Relaxed structures from a DFT study of the aqueous equilibrium [Sn(H2O)5]²⁺ + SO4²⁻ ⇌ [Sn(SO4)(H2O)3] + 2 H2O; ligand, in any protonation state: sulfate

They can include metastable forms and fragments. Learned potentials proposed many of the starting structures.

A dissolved species (6 H, 7 O, 1 S and 1 Sn atoms, singlet), relaxed in B3LYP-D4 in a continuum of water:
15
pbc="F F F"
Sn -0.301 1.318 1.151
O 1.3 -0.041 0.57
S 1.257 -1.363 -0.224
O 2.631 -1.773 -0.48
O 0.519 -2.343 0.604
O 0.515 -1.083 -1.48
O -1.378 0.581 -0.756
O 0.898 2.595 -0.659
O -1.159 -0.816 2.045
H -2.225 0.134 -0.586
H 1.097 2.05 -1.439
H -0.663 -1.537 1.573
H -2.101 -0.97 1.865
H 0.387 3.348 -0.999
H -0.775 -0.1 -1.186

A dissolved species (4 H, 6 O, 1 S and 1 Sn atoms, singlet), relaxed in B3LYP-D4 in a continuum of water:
12
pbc="F F F"
Sn 0.226 2.014 -0.57
O 1.553 0.319 -0.384
S 1.238 -1.13 0.066
O 2.477 -1.89 0.018
O 0.217 -1.65 -0.873
O 0.683 -1.035 1.436
O -1.151 0.481 -1.572
O -0.584 1.267 1.436
H -0.223 0.344 1.605
H -0.798 -0.439 -1.378
H -2.085 0.498 -1.301
H -1.553 1.22 1.517

A dissolved species (6 H, 7 O, 1 S and 1 Sn atoms, singlet), relaxed in B3LYP-D4 in a continuum of water:
15
pbc="F F F"
Sn 0.053 1.267 1.371
O 0.053 1.303 -0.813
S 0.114 0.088 -1.763
O 1.466 -0.493 -1.626
O -0.167 0.558 -3.112
O -0.915 -0.87 -1.276
O -0.262 -1.044 1.307
O -2.344 0.905 0.683
O 2.313 0.489 0.778
H -0.547 -1.26 0.375
H 0.548 -1.557 1.475
H -2.319 0.274 -0.062
H -2.888 0.478 1.366
H 2.685 -0.167 1.391
H 2.208 0.027 -0.093

A dissolved species (6 H, 7 O, 1 S and 1 Sn atoms, singlet), relaxed in B3LYP-D4 in a continuum of water:
15
pbc="F F F"
Sn 0.658 0.656 -1.469
O 0.009 -1.228 -0.579
S -0.221 -1.608 0.898
O -0.782 -2.952 0.93
O 1.09 -1.526 1.578
O -1.158 -0.6 1.456
O -1.764 0.511 -2.142
O 2.363 0.471 0.306
O -0.416 1.643 0.319
H -2.35 0.303 -1.394
H -2.109 1.34 -2.513
H 2.067 -0.282 0.884
H 3.227 0.21 -0.055
H 0.173 2.162 0.893
H -0.787 0.9 0.888

A dissolved species (6 H, 7 O, 1 S and 1 Sn atoms, singlet), relaxed in B3LYP-D4 in a continuum of water:
15
pbc="F F F"
Sn -1.195 -0.766 -0.848
O -0.922 1.462 -1.146
S 0.089 2.415 -0.503
O -0.115 2.335 0.968
O -0.14 3.763 -1.01
O 1.443 1.913 -0.857
O -0.992 -0.103 1.339
O 1.091 -0.674 -1.062
O -0.265 -2.836 0.451
H -0.633 0.838 1.371
H -0.401 -0.656 1.878
H 1.4 0.281 -0.984
H 1.584 -1.192 -0.403
H 0.024 -3.524 -0.171
H -0.966 -3.256 0.977

A dissolved species (6 H, 7 O, 1 S and 1 Sn atoms, singlet), relaxed in B3LYP-D4 in a continuum of water:
15
pbc="F F F"
Sn 0.977 -1.117 -0.683
O 0.425 0.748 -1.856
S -0.483 1.915 -1.459
O -1.827 1.341 -1.182
O -0.519 2.881 -2.551
O 0.084 2.503 -0.217
O -1.29 -1.099 -0.397
O 0.983 0.395 1.059
O 0.536 -2.557 1.437
H -1.662 -0.194 -0.636
H 0.708 1.3 0.714
H 1.194 -3.267 1.519
H -1.596 -1.315 0.5
H 0.627 -2.034 2.251
H 1.842 0.501 1.502

A dissolved species with 12 outer waters (30 H, 19 O, 1 S and 1 Sn atoms, singlet), relaxed in B3LYP-D4 in a continuum of water:
51
pbc="F F F"
Sn -0.815 1.683 2.896
O 1.05 0.479 2.858
S 1.391 -0.824 2.143
O 2.819 -1.077 2.309
O 0.559 -1.9 2.71
O 1.043 -0.615 0.704
O -1.188 0.841 0.803
O 0.708 3.126 1.551
O -1.592 -0.475 3.71
H -2.03 0.31 0.652
H 1.263 2.647 0.87
H -0.955 -1.17 3.432
H -2.491 -0.764 3.39
H 0.208 3.796 1.057
H -0.428 0.239 0.579
O 2.186 1.746 -0.206
H 1.903 1.975 -1.125
H 1.789 0.866 -0.024
O 0.621 -0.3 -3.68
H 0.922 0.592 -3.402
H -0.36 -0.237 -3.612
O -1.939 -2.333 -1.322
H -0.947 -2.306 -1.463
H -2.268 -3.106 -1.805
O 6.15 -0.57 -0.781
H 5.583 -0.071 -0.143
H 6.937 -0.016 -0.893
O -2.115 -0.05 -3.132
H -2.17 -0.794 -2.499
H -1.982 0.75 -2.578
O -3.984 -1.271 2.785
H -3.873 -1.046 1.831
H -4.719 -0.721 3.095
O -1.422 2.233 -1.613
H -1.331 1.879 -0.701
H -1.998 3.009 -1.539
O 1.105 2.277 -2.66
H 1.324 3.062 -3.183
H 0.177 2.405 -2.342
O 4.536 0.788 0.996
H 4.024 0.12 1.499
H 3.846 1.256 0.478
O 0.705 -2.124 -1.606
H 0.924 -1.648 -0.778
H 0.787 -1.451 -2.326
O -3.325 -0.581 0.219
H -3.936 -0.087 -0.349
H -2.907 -1.265 -0.363
O -1.435 -3.407 1.352
H -1.626 -3.018 0.477
H -0.726 -2.85 1.73
